Relaxed structures from a DFT study of these cases:
- Mo(CO)6 adsorbed on amorphous SiO2 with 4.1 F per nm²
- the reaction Mo(CO)6 → Mo(CO)5* + CO on amorphous SiO2 with 4.1 F per nm²

They can include metastable forms and reference structures, such as a clean host or a free molecule. Learned potentials proposed many of the starting structures, and made any amorphous part.

A slab (C6F6H6MoO60Si29), relaxed in r2SCAN+rVV10 with the first 34 atoms held:
108
Lattice="12.0481 0 0 -0.1842 12.0409 0 0 0 30" pbc="T T F"
H 6.495 8.504 6
H 1.397 2.37 6.221
H 5.891 4.253 6.189
H 11.44 11.547 6.236
O 0.269 11.59 6.618
O 0.771 2.226 6.933
O 8.161 3.645 7.092
H 10.634 4.226 7.212
Si 6.606 3.958 7.436
Si 6.571 8.685 7.449
Si 0.771 0.764 7.654
O 7.192 10.182 7.744
H 2.94 4.14 7.884
Si 9.444 3.98 8.027
O 5.941 2.668 8.148
O 7.549 7.546 8.092
O 5.076 8.57 8.086
O 2.237 0.405 8.21
O 6.488 5.182 8.481
O 9.145 0.083 8.704
O 11.695 0.874 8.784
O 9.067 5.368 8.81
O 3.884 10.753 8.875
O 9.703 2.679 8.951
Si 7.654 6.183 8.968
Si 7.948 10.878 9
Si 3.326 0.06 9.346
Si 10.2 1.178 9.301
Si 4.285 9.267 9.312
O 8.806 9.659 9.647
O 2.968 8.441 9.835
O 6.863 11.426 10.101
O 5.329 9.28 10.562
O 2.308 11.819 10.685
Si 3.007 4.298 9.332
O 2.994 5.892 9.477
O 4.47 1.165 9.66
Si 5.358 2.518 9.662
O 4.379 3.749 9.986
O 1.798 3.59 10.15
O 7.306 6.462 10.517
Si 2.843 7.027 10.584
O 6.535 2.626 10.786
O 10.348 1.097 10.902
Si 9.187 9.48 11.221
O 1.4 6.812 11.302
O 10.668 10.022 11.487
O 11.743 3.273 11.572
O 4.125 7.038 11.589
O 9.053 3.183 11.747
Si 1.312 3.317 11.675
O 9.005 7.965 11.74
Si 7.105 11.494 11.707
Si 10.461 2.362 11.917
Si 4.969 8.399 11.922
Si 7.618 2.448 11.974
Si 7.661 7.083 11.956
Si 2.006 0.297 12.133
O 7.952 0.871 12.057
O 8.156 10.355 12.099
O 1.985 1.929 12.212
O 0.315 11.835 12.342
O 6.404 7.953 12.524
O 1.72 4.589 12.63
O 5.849 11.341 12.723
Si 1.174 6.122 12.758
Si 11.423 10.613 12.786
O 3.992 9.261 12.876
O 7.984 5.916 13.019
O 0.268 9.366 13.298
O 2.744 11.621 13.259
O 10.701 1.819 13.406
O 11.705 6.095 13.365
O 7.13 2.816 13.478
O 1.916 7.18 13.758
O 4.814 4.647 13.87
O 10.373 11.241 13.868
Si 3.353 10.285 13.96
Si 1.131 8.495 14.36
Si 5.898 11.374 14.365
Si 10.27 0.69 14.463
Si 8.525 5.667 14.503
F 9.186 4.237 14.587
Si 7.39 1.908 14.808
O 6.191 0.839 14.899
O 8.745 1.032 14.865
C 4.39 4.378 14.897
Si 11.274 6.524 14.889
O 9.675 6.719 14.923
O 2.265 9.511 14.884
F 7.119 10.514 14.854
O 4.543 10.746 14.937
O 1.014 2.893 15.077
O 0.011 7.865 15.359
F 7.342 5.747 15.522
C 1.876 3.334 15.685
F 11.139 0.821 15.763
F 11.673 5.368 15.88
F 7.288 2.853 16.055
Mo 3.5 4.032 16.719
C 2.876 5.976 16.725
O 2.548 7.069 16.801
C 4.104 2.076 16.967
O 4.384 0.998 17.211
C 5.216 4.625 17.698
O 6.164 4.943 18.243
C 2.479 3.843 18.49
O 1.889 3.768 19.463

A slab (C6F6H6MoO60Si29), relaxed in r2SCAN+rVV10 with the first 34 atoms held:
108
Lattice="12.0481 0 0 -0.1842 12.0409 0 0 0 30" pbc="T T F"
H 6.495 8.504 6
H 1.397 2.37 6.221
H 5.891 4.253 6.189
H 11.44 11.547 6.236
O 0.269 11.59 6.618
O 0.771 2.226 6.933
O 8.161 3.645 7.092
H 10.634 4.226 7.212
Si 6.606 3.958 7.436
Si 6.571 8.685 7.449
Si 0.771 0.764 7.654
O 7.192 10.182 7.744
H 2.94 4.14 7.884
Si 9.444 3.98 8.027
O 5.941 2.668 8.148
O 7.549 7.546 8.092
O 5.076 8.57 8.086
O 2.237 0.405 8.21
O 6.488 5.182 8.481
O 9.145 0.083 8.704
O 11.695 0.874 8.784
O 9.067 5.368 8.81
O 3.884 10.753 8.875
O 9.703 2.679 8.951
Si 7.654 6.183 8.968
Si 7.948 10.878 9
Si 3.326 0.06 9.346
Si 10.2 1.178 9.301
Si 4.285 9.267 9.312
O 8.806 9.659 9.647
O 2.968 8.441 9.835
O 6.863 11.426 10.101
O 5.329 9.28 10.562
O 2.308 11.819 10.685
Si 3.006 4.297 9.332
O 2.991 5.891 9.478
O 4.47 1.165 9.66
Si 5.358 2.518 9.662
O 4.379 3.75 9.986
O 1.798 3.588 10.149
O 7.306 6.462 10.517
Si 2.842 7.028 10.585
O 6.535 2.626 10.787
O 10.348 1.096 10.902
Si 9.187 9.48 11.221
O 1.399 6.814 11.304
O 10.668 10.021 11.486
O 11.743 3.272 11.573
O 4.125 7.038 11.589
O 9.053 3.183 11.746
Si 1.312 3.316 11.674
O 9.005 7.965 11.74
Si 7.105 11.493 11.707
Si 10.46 2.361 11.917
Si 4.968 8.399 11.922
Si 7.619 2.448 11.975
Si 7.661 7.083 11.956
Si 2.006 0.297 12.133
O 7.953 0.87 12.057
O 8.156 10.354 12.099
O 1.985 1.929 12.213
O 0.315 11.835 12.342
O 6.404 7.953 12.524
O 1.721 4.589 12.629
O 5.85 11.341 12.723
Si 1.174 6.122 12.759
Si 11.424 10.612 12.785
O 3.991 9.261 12.875
O 7.983 5.916 13.019
O 0.27 9.366 13.296
O 2.744 11.621 13.26
O 10.699 1.817 13.406
O 11.706 6.094 13.368
O 7.132 2.814 13.479
O 1.916 7.179 13.76
O 4.806 4.623 13.858
O 10.374 11.239 13.868
Si 3.353 10.284 13.96
Si 1.132 8.495 14.359
Si 5.899 11.373 14.365
Si 10.27 0.688 14.463
Si 8.525 5.668 14.503
F 9.188 4.239 14.586
Si 7.391 1.906 14.809
O 6.191 0.837 14.901
O 8.746 1.029 14.866
C 4.378 4.361 14.885
Si 11.273 6.526 14.89
O 9.674 6.721 14.922
O 2.265 9.511 14.885
F 7.12 10.513 14.854
O 4.544 10.744 14.937
O 0.986 2.909 15.064
O 0.01 7.867 15.358
F 7.342 5.746 15.522
C 1.854 3.34 15.669
F 11.14 0.819 15.763
F 11.67 5.373 15.886
F 7.29 2.851 16.055
Mo 3.483 4.017 16.705
C 2.874 5.967 16.724
O 2.551 7.061 16.803
C 4.061 2.053 16.941
O 4.323 0.969 17.177
C 5.211 4.575 17.688
O 6.165 4.865 18.238
C 2.46 3.823 18.474
O 1.868 3.738 19.446

A slab (C6F6H6MoO60Si29), relaxed in r2SCAN+rVV10 with the first 34 atoms held:
108
Lattice="12.0481 0 0 -0.1842 12.0409 0 0 0 30" pbc="T T F"
H 6.495 8.504 6
H 1.397 2.37 6.221
H 5.891 4.253 6.189
H 11.44 11.547 6.236
O 0.269 11.59 6.618
O 0.771 2.226 6.933
O 8.161 3.645 7.092
H 10.634 4.226 7.212
Si 6.606 3.958 7.436
Si 6.571 8.685 7.449
Si 0.771 0.764 7.654
O 7.192 10.182 7.744
H 2.94 4.14 7.884
Si 9.444 3.98 8.027
O 5.941 2.668 8.148
O 7.549 7.546 8.092
O 5.076 8.57 8.086
O 2.237 0.405 8.21
O 6.488 5.182 8.481
O 9.145 0.083 8.704
O 11.695 0.874 8.784
O 9.067 5.368 8.81
O 3.884 10.753 8.875
O 9.703 2.679 8.951
Si 7.654 6.183 8.968
Si 7.948 10.878 9
Si 3.326 0.06 9.346
Si 10.2 1.178 9.301
Si 4.285 9.267 9.312
O 8.806 9.659 9.647
O 2.968 8.441 9.835
O 6.863 11.426 10.101
O 5.329 9.28 10.562
O 2.308 11.819 10.685
Si 3.012 4.3 9.328
O 3.016 5.895 9.462
O 4.47 1.163 9.658
Si 5.356 2.515 9.66
O 4.379 3.746 9.988
O 1.798 3.601 10.143
O 7.31 6.454 10.52
Si 2.849 7.023 10.574
O 6.533 2.62 10.782
O 10.342 1.103 10.903
Si 9.178 9.481 11.225
O 1.402 6.792 11.276
O 11.727 3.292 11.54
O 10.652 10.026 11.517
O 4.127 7.034 11.586
Si 1.297 3.318 11.661
O 9.006 7.964 11.737
Si 7.098 11.498 11.71
O 9.037 3.189 11.752
Si 10.451 2.379 11.905
Si 4.974 8.394 11.919
Si 7.606 2.447 11.979
Si 7.667 7.078 11.958
Si 1.99 0.289 12.129
O 7.954 0.872 12.061
O 8.138 10.348 12.1
O 1.943 1.92 12.194
O 0.303 11.821 12.345
O 6.407 7.946 12.521
O 1.7 4.578 12.632
Si 1.169 6.117 12.738
O 5.842 11.364 12.729
Si 11.401 10.62 12.819
O 4.006 9.263 12.871
O 7.993 5.923 13.031
O 11.696 6.111 13.333
O 2.72 11.604 13.258
O 10.715 1.851 13.398
O 0.224 9.373 13.363
O 7.088 2.819 13.472
O 1.913 7.184 13.724
O 10.358 11.28 13.891
Si 3.351 10.275 13.953
Si 1.128 8.477 14.368
Si 5.889 11.388 14.372
Si 10.258 0.738 14.463
Si 8.532 5.667 14.518
F 9.166 4.224 14.588
Si 7.361 1.934 14.817
O 3.391 2.379 14.784
O 6.182 0.843 14.932
O 8.735 1.082 14.859
Si 11.298 6.482 14.881
O 9.702 6.694 14.943
O 2.286 9.474 14.878
F 7.108 10.521 14.853
O 4.528 10.762 14.936
O 0.058 7.798 15.39
F 7.353 5.768 15.535
F 11.14 0.915 15.753
C 3.14 2.025 15.842
F 11.706 5.274 15.801
F 7.256 2.883 16.056
O 0.792 10.988 16.869
C 1.449 11.873 17.169
C 4.476 0.331 17.777
Mo 2.752 1.446 17.77
C 1.007 2.542 17.799
O 0.031 3.13 17.839
O 5.256 11.76 17.801
C 3.81 3.091 18.407
O 4.391 4.007 18.758
C 2.434 0.902 19.727
O 2.27 0.598 20.814

A slab (C6F6H6MoO60Si29), relaxed in r2SCAN+rVV10 with the first 34 atoms held:
108
Lattice="12.0481 0 0 -0.1842 12.0409 0 0 0 30" pbc="T T F"
H 6.495 8.504 6
H 1.397 2.37 6.221
H 5.891 4.253 6.189
H 11.44 11.547 6.236
O 0.269 11.59 6.618
O 0.771 2.226 6.933
O 8.161 3.645 7.092
H 10.634 4.226 7.212
Si 6.606 3.958 7.436
Si 6.571 8.685 7.449
Si 0.771 0.764 7.654
O 7.192 10.182 7.744
H 2.94 4.14 7.884
Si 9.444 3.98 8.027
O 5.941 2.668 8.148
O 7.549 7.546 8.092
O 5.076 8.57 8.086
O 2.237 0.405 8.21
O 6.488 5.182 8.481
O 9.145 0.083 8.704
O 11.695 0.874 8.784
O 9.067 5.368 8.81
O 3.884 10.753 8.875
O 9.703 2.679 8.951
Si 7.654 6.183 8.968
Si 7.948 10.878 9
Si 3.326 0.06 9.346
Si 10.2 1.178 9.301
Si 4.285 9.267 9.312
O 8.806 9.659 9.647
O 2.968 8.441 9.835
O 6.863 11.426 10.101
O 5.329 9.28 10.562
O 2.308 11.819 10.685
Si 3.007 4.297 9.332
O 2.992 5.892 9.478
O 4.47 1.165 9.66
Si 5.358 2.518 9.662
O 4.379 3.75 9.986
O 1.798 3.588 10.149
O 7.306 6.461 10.517
Si 2.842 7.028 10.585
O 6.535 2.626 10.787
O 10.349 1.097 10.902
Si 9.187 9.48 11.221
O 1.4 6.813 11.303
O 10.668 10.022 11.487
O 11.743 3.274 11.573
O 4.125 7.038 11.589
O 9.053 3.183 11.747
Si 1.313 3.316 11.675
O 9.005 7.965 11.74
Si 7.105 11.493 11.707
Si 10.461 2.362 11.917
Si 4.969 8.399 11.922
Si 7.619 2.448 11.975
Si 7.661 7.083 11.956
Si 2.006 0.296 12.133
O 7.953 0.87 12.057
O 8.156 10.354 12.099
O 1.984 1.929 12.213
O 0.315 11.834 12.342
O 6.404 7.953 12.524
O 1.722 4.589 12.629
O 5.85 11.341 12.723
Si 1.175 6.121 12.759
Si 11.424 10.612 12.786
O 3.992 9.261 12.876
O 7.983 5.917 13.019
O 0.269 9.365 13.297
O 2.745 11.622 13.259
O 10.702 1.818 13.406
O 11.707 6.093 13.368
O 7.131 2.814 13.479
O 1.917 7.179 13.759
O 4.82 4.654 13.871
O 10.373 11.24 13.868
Si 3.353 10.285 13.96
Si 1.132 8.495 14.36
Si 5.899 11.373 14.365
Si 10.271 0.689 14.463
Si 8.526 5.668 14.503
F 9.187 4.239 14.587
Si 7.392 1.907 14.809
O 6.193 0.837 14.901
O 8.747 1.032 14.866
C 4.392 4.38 14.895
Si 11.274 6.525 14.891
O 9.675 6.721 14.922
O 2.265 9.512 14.884
F 7.12 10.513 14.854
O 4.544 10.746 14.937
O 1.004 2.91 15.079
O 0.012 7.866 15.359
F 7.343 5.748 15.523
C 1.87 3.343 15.685
F 11.141 0.821 15.762
F 11.671 5.372 15.885
F 7.29 2.852 16.055
Mo 3.5 4.031 16.716
C 2.88 5.976 16.726
O 2.549 7.068 16.8
C 4.093 2.07 16.959
O 4.361 0.988 17.198
C 5.221 4.612 17.697
O 6.169 4.922 18.246
C 2.486 3.841 18.491
O 1.902 3.765 19.468

A slab (C6F6H6MoO60Si29), relaxed in r2SCAN+rVV10 with the first 34 atoms held:
108
Lattice="12.0481 0 0 -0.1842 12.0409 0 0 0 30" pbc="T T F"
H 6.495 8.504 6
H 1.397 2.37 6.221
H 5.891 4.253 6.189
H 11.44 11.547 6.236
O 0.269 11.59 6.618
O 0.771 2.226 6.933
O 8.161 3.645 7.092
H 10.634 4.226 7.212
Si 6.606 3.958 7.436
Si 6.571 8.685 7.449
Si 0.771 0.764 7.654
O 7.192 10.182 7.744
H 2.94 4.14 7.884
Si 9.444 3.98 8.027
O 5.941 2.668 8.148
O 7.549 7.546 8.092
O 5.076 8.57 8.086
O 2.237 0.405 8.21
O 6.488 5.182 8.481
O 9.145 0.083 8.704
O 11.695 0.874 8.784
O 9.067 5.368 8.81
O 3.884 10.753 8.875
O 9.703 2.679 8.951
Si 7.654 6.183 8.968
Si 7.948 10.878 9
Si 3.326 0.06 9.346
Si 10.2 1.178 9.301
Si 4.285 9.267 9.312
O 8.806 9.659 9.647
O 2.968 8.441 9.835
O 6.863 11.426 10.101
O 5.329 9.28 10.562
O 2.308 11.819 10.685
Si 3.01 4.298 9.33
O 3.007 5.893 9.472
O 4.47 1.164 9.66
Si 5.358 2.516 9.661
O 4.38 3.747 9.988
O 1.8 3.593 10.147
O 7.309 6.455 10.519
Si 2.849 7.026 10.582
O 6.534 2.623 10.786
O 10.344 1.099 10.902
Si 9.185 9.477 11.221
O 1.406 6.799 11.293
O 10.666 10.014 11.497
O 11.733 3.282 11.554
O 4.129 7.036 11.59
Si 1.302 3.316 11.667
O 9.009 7.961 11.737
Si 7.103 11.492 11.709
O 9.043 3.183 11.757
Si 10.455 2.368 11.913
Si 4.968 8.402 11.923
Si 7.609 2.444 11.981
Si 7.661 7.086 11.955
Si 1.996 0.291 12.132
O 7.953 0.869 12.057
O 8.154 10.352 12.099
O 1.959 1.924 12.21
O 0.308 11.82 12.338
O 6.412 7.97 12.51
O 1.709 4.577 12.635
O 5.851 11.348 12.731
Si 1.177 6.116 12.752
O 3.976 9.281 12.846
Si 11.413 10.609 12.799
O 7.972 5.928 13.032
O 0.244 9.363 13.336
O 2.726 11.618 13.266
O 10.717 1.831 13.402
O 11.706 6.102 13.351
O 7.098 2.808 13.479
O 1.92 7.179 13.743
O 10.364 11.253 13.872
Si 3.345 10.28 13.952
Si 1.131 8.479 14.365
Si 5.894 11.373 14.373
Si 10.265 0.707 14.458
Si 8.541 5.659 14.502
F 9.199 4.226 14.552
O 8.739 1.044 14.848
Si 7.374 1.911 14.817
O 6.187 0.829 14.928
Si 11.292 6.494 14.89
O 9.693 6.705 14.926
O 2.274 9.489 14.889
F 7.105 10.492 14.858
O 4.535 10.737 14.933
O 4.93 7.42 15.005
O 0.047 7.817 15.384
F 7.376 5.718 15.543
F 11.142 0.856 15.752
F 11.683 5.302 15.836
F 7.3 2.863 16.055
C 5.082 7.642 16.117
O 5.975 11.064 17.666
C 5.712 9.963 17.82
O 8.408 7.361 17.95
C 7.289 7.572 18.02
Mo 5.275 7.981 18.122
C 3.27 8.424 18.168
O 2.156 8.676 18.17
C 4.883 5.984 18.43
O 4.671 4.875 18.59
C 5.396 8.273 20.158
O 5.447 8.436 21.285

A slab (C6F6H6MoO60Si29), relaxed in r2SCAN+rVV10 with the first 34 atoms held:
108
Lattice="12.0481 0 0 -0.1842 12.0409 0 0 0 30" pbc="T T F"
H 6.495 8.504 6
H 1.397 2.37 6.221
H 5.891 4.253 6.189
H 11.44 11.547 6.236
O 0.269 11.59 6.618
O 0.771 2.226 6.933
O 8.161 3.645 7.092
H 10.634 4.226 7.212
Si 6.606 3.958 7.436
Si 6.571 8.685 7.449
Si 0.771 0.764 7.654
O 7.192 10.182 7.744
H 2.94 4.14 7.884
Si 9.444 3.98 8.027
O 5.941 2.668 8.148
O 7.549 7.546 8.092
O 5.076 8.57 8.086
O 2.237 0.405 8.21
O 6.488 5.182 8.481
O 9.145 0.083 8.704
O 11.695 0.874 8.784
O 9.067 5.368 8.81
O 3.884 10.753 8.875
O 9.703 2.679 8.951
Si 7.654 6.183 8.968
Si 7.948 10.878 9
Si 3.326 0.06 9.346
Si 10.2 1.178 9.301
Si 4.285 9.267 9.312
O 8.806 9.659 9.647
O 2.968 8.441 9.835
O 6.863 11.426 10.101
O 5.329 9.28 10.562
O 2.308 11.819 10.685
Si 3.006 4.297 9.332
O 2.991 5.892 9.478
O 4.47 1.165 9.66
Si 5.358 2.518 9.662
O 4.379 3.75 9.986
O 1.798 3.589 10.15
O 7.306 6.462 10.517
Si 2.842 7.028 10.585
O 6.535 2.626 10.787
O 10.348 1.096 10.902
Si 9.187 9.48 11.221
O 1.399 6.814 11.304
O 10.668 10.021 11.486
O 11.743 3.272 11.572
O 4.125 7.038 11.589
O 9.053 3.183 11.746
Si 1.312 3.316 11.675
O 9.005 7.965 11.74
Si 7.105 11.493 11.707
Si 10.46 2.361 11.917
Si 4.968 8.399 11.922
Si 7.619 2.448 11.975
Si 7.66 7.083 11.956
Si 2.006 0.297 12.133
O 7.952 0.87 12.057
O 8.156 10.354 12.099
O 1.985 1.93 12.213
O 0.314 11.836 12.341
O 6.404 7.953 12.524
O 1.719 4.589 12.63
O 5.849 11.34 12.723
Si 1.173 6.122 12.759
Si 11.424 10.612 12.785
O 3.99 9.261 12.876
O 7.982 5.916 13.019
O 0.271 9.367 13.295
O 2.743 11.621 13.26
O 10.7 1.817 13.406
O 11.704 6.095 13.367
O 7.132 2.815 13.479
O 1.915 7.179 13.76
O 4.8 4.614 13.869
O 10.374 11.239 13.868
Si 3.352 10.284 13.96
Si 1.131 8.495 14.359
Si 5.898 11.373 14.364
Si 10.27 0.689 14.463
Si 8.524 5.667 14.503
F 9.187 4.239 14.587
Si 7.391 1.907 14.808
O 6.191 0.838 14.899
O 8.746 1.03 14.867
C 4.377 4.358 14.899
Si 11.272 6.527 14.89
O 9.672 6.721 14.922
O 2.265 9.511 14.886
F 7.119 10.513 14.854
O 4.543 10.745 14.937
O 0.997 2.908 15.074
O 0.008 7.869 15.357
F 7.34 5.745 15.521
C 1.861 3.339 15.686
F 11.14 0.82 15.763
F 11.67 5.374 15.884
F 7.289 2.851 16.055
Mo 3.488 4.021 16.723
C 2.866 5.967 16.733
O 2.536 7.059 16.808
C 4.076 2.059 16.956
O 4.343 0.975 17.188
C 5.214 4.594 17.701
O 6.168 4.895 18.244
C 2.466 3.816 18.492
O 1.873 3.724 19.462

A slab (C5F6H6MoO59Si29), relaxed in r2SCAN+rVV10 with the first 34 atoms held:
106
Lattice="12.0481 0 0 -0.1842 12.0409 0 0 0 30" pbc="T T F"
H 6.495 8.504 6
H 1.397 2.37 6.221
H 5.891 4.253 6.189
H 11.44 11.547 6.236
O 0.269 11.59 6.618
O 0.771 2.226 6.933
O 8.161 3.645 7.092
H 10.634 4.226 7.212
Si 6.606 3.958 7.436
Si 6.571 8.685 7.449
Si 0.771 0.764 7.654
O 7.192 10.182 7.744
H 2.94 4.14 7.884
Si 9.444 3.98 8.027
O 5.941 2.668 8.148
O 7.549 7.546 8.092
O 5.076 8.57 8.086
O 2.237 0.405 8.21
O 6.488 5.182 8.481
O 9.145 0.083 8.704
O 11.695 0.874 8.784
O 9.067 5.368 8.81
O 3.884 10.753 8.875
O 9.703 2.679 8.951
Si 7.654 6.183 8.968
Si 7.948 10.878 9
Si 3.326 0.06 9.346
Si 10.2 1.178 9.301
Si 4.285 9.267 9.312
O 8.806 9.659 9.647
O 2.968 8.441 9.835
O 6.863 11.426 10.101
O 5.329 9.28 10.562
O 2.308 11.819 10.685
Si 3.012 4.296 9.328
O 3.008 5.892 9.447
O 4.47 1.164 9.659
Si 5.356 2.516 9.658
O 4.384 3.75 9.988
O 1.808 3.587 10.151
O 7.315 6.45 10.52
Si 2.856 7.017 10.565
O 6.54 2.617 10.775
O 10.339 1.103 10.905
Si 9.19 9.482 11.223
O 1.417 6.776 11.278
O 10.662 10.033 11.521
O 11.746 3.276 11.557
O 4.147 7.022 11.555
Si 1.319 3.306 11.674
O 9.015 7.964 11.731
Si 7.1 11.488 11.707
O 9.042 3.184 11.761
Si 10.46 2.375 11.913
Si 4.977 8.382 11.916
Si 7.608 2.446 11.972
Si 7.672 7.082 11.954
Si 2.007 0.276 12.142
O 7.938 0.868 12.084
O 8.152 10.351 12.097
O 1.971 1.911 12.213
O 0.319 11.814 12.378
O 6.418 7.953 12.516
O 1.734 4.566 12.638
Si 1.202 6.108 12.746
O 5.841 11.323 12.716
Si 11.395 10.622 12.837
O 4.002 9.226 12.884
O 8.005 5.929 13.031
O 2.759 11.573 13.234
O 10.705 1.858 13.412
O 11.736 6.079 13.353
O 0.188 9.363 13.403
O 7.073 2.826 13.464
O 1.932 7.199 13.715
O 10.332 11.296 13.887
Si 3.359 10.253 13.961
O 4.663 5.508 14.115
Si 1.132 8.47 14.379
Si 5.899 11.338 14.355
Si 10.257 0.75 14.484
Si 8.537 5.728 14.526
F 9.073 4.251 14.679
Si 7.337 1.918 14.787
F 7.141 10.504 14.836
O 6.191 0.802 14.898
O 8.742 1.144 14.91
Si 11.329 6.457 14.896
O 9.739 6.72 14.916
O 2.271 9.488 14.89
O 4.553 10.711 14.939
C 4.756 4.865 15.061
O 2.964 1.576 15.355
O 0.097 7.761 15.415
F 7.373 5.94 15.548
F 11.139 0.889 15.771
C 3.711 2.313 15.82
F 11.665 5.234 15.819
F 7.083 2.874 16.038
Mo 4.836 3.727 16.747
C 3.153 4.51 17.297
O 2.155 4.995 17.61
C 5.764 5.238 17.794
C 4.849 2.544 18.429
O 6.18 6.107 18.406
O 4.792 1.892 19.365
